Relaxed structures: Fm-3m NaBr(100) on P63/mmc LaSeF(10-10)

2 cells of NaBr(100) on 1 of LaSeF(10-10), with [011] along [1-210]; the film is strained by +1.0% and −1.6% in the plane and +0.4% along its normal. The learned potential PET-MAD placed the film on the substrate, for up to three pairs of terminations. DFT then relaxed up to 6 Å on each side of the interface, with the rest of the substrate held and the rest of the film rigid, and the same atoms of each slab alone.

The interface (14 Br, 10 F, 10 La, 14 Na and 10 Se atoms), relaxed in r2SCAN+rVV10:
58
Lattice="4.2054 0 0 0 8.193 0 0 0 51.84" pbc="T T F"
F 0 2.047 6.567
La 2.102 2.048 7.779
Se 0.001 4.127 8.935
Se 0 8.161 8.935
F 2.104 2.046 10.138
La 2.102 6.142 10.129
La 0.001 2.049 11.346
F 0.001 6.142 11.371
Se 2.099 4.101 12.57
Se 2.099 8.185 12.569
F 0 2.048 13.784
La 0 6.145 13.784
La 2.103 2.048 14.998
F 2.103 6.145 14.998
Se 0 0 16.212
Se 0 4.096 16.212
F 2.103 2.048 17.426
La 2.103 6.145 17.426
La 0 2.048 18.64
F 0 6.145 18.64
Se 2.103 4.101 19.866
Se 2.103 8.187 19.865
F 0.001 2.047 21.035
La 0.001 6.144 21.09
La 2.104 2.047 22.258
F 2.103 6.145 22.309
Se 0.002 0.095 23.546
Se 0.002 4.001 23.541
La 2.105 6.142 24.693
F 0.002 6.139 25.781
Na 0.003 2.036 26.398
Br 2.106 0.004 27.296
Br 2.106 4.071 27.289
Na 0.003 6.132 27.882
Na 2.108 0.065 30.444
Br 0.006 2.032 30.428
Na 2.108 3.999 30.441
Br 0.006 6.128 30.585
Na 0.006 2.032 33.442
Br 2.108 4.08 33.442
Na 0.006 6.128 33.442
Br 2.108 8.177 33.442
Br 0.006 2.032 36.397
Na 2.108 4.08 36.397
Br 0.006 6.128 36.397
Na 2.108 8.177 36.397
Na 0.006 2.032 39.352
Br 2.108 4.08 39.352
Na 0.006 6.128 39.352
Br 2.108 8.177 39.352
Br 0.006 2.029 42.29
Na 2.117 4.082 42.327
Br 0.006 6.125 42.29
Na 2.117 8.179 42.327
Na 0.009 2.029 45.193
Na 0.009 6.125 45.193
Br 2.11 4.075 45.324
Br 2.11 8.171 45.324

The strained slab of Fm-3m NaBr(100) alone (14 Br and 14 Na atoms), relaxed in r2SCAN+rVV10:
28
Lattice="4.2054 0 0 0 8.193 0 0 0 32" pbc="T T F"
Br 2.123 4.06 7.077
Br 2.123 8.16 7.077
Na 0.022 2.015 7.213
Na 0.022 6.111 7.213
Br 0.017 2.015 10.105
Na 2.121 4.064 10.06
Br 0.017 6.112 10.102
Na 2.121 8.16 10.06
Na 0.017 2.019 13.041
Br 2.119 4.067 13.041
Na 0.017 6.115 13.041
Br 2.119 8.164 13.041
Br 0.017 2.019 15.996
Na 2.119 4.067 15.996
Br 0.017 6.115 15.996
Na 2.119 8.164 15.996
Na 0.017 2.019 18.951
Br 2.119 4.067 18.951
Na 0.017 6.115 18.951
Br 2.119 8.164 18.951
Br 0.017 2.016 21.889
Na 2.128 4.069 21.926
Br 0.017 6.112 21.889
Na 2.128 8.166 21.926
Na 0.019 2.015 24.791
Na 0.019 6.112 24.791
Br 2.121 4.062 24.923
Br 2.121 8.158 24.923
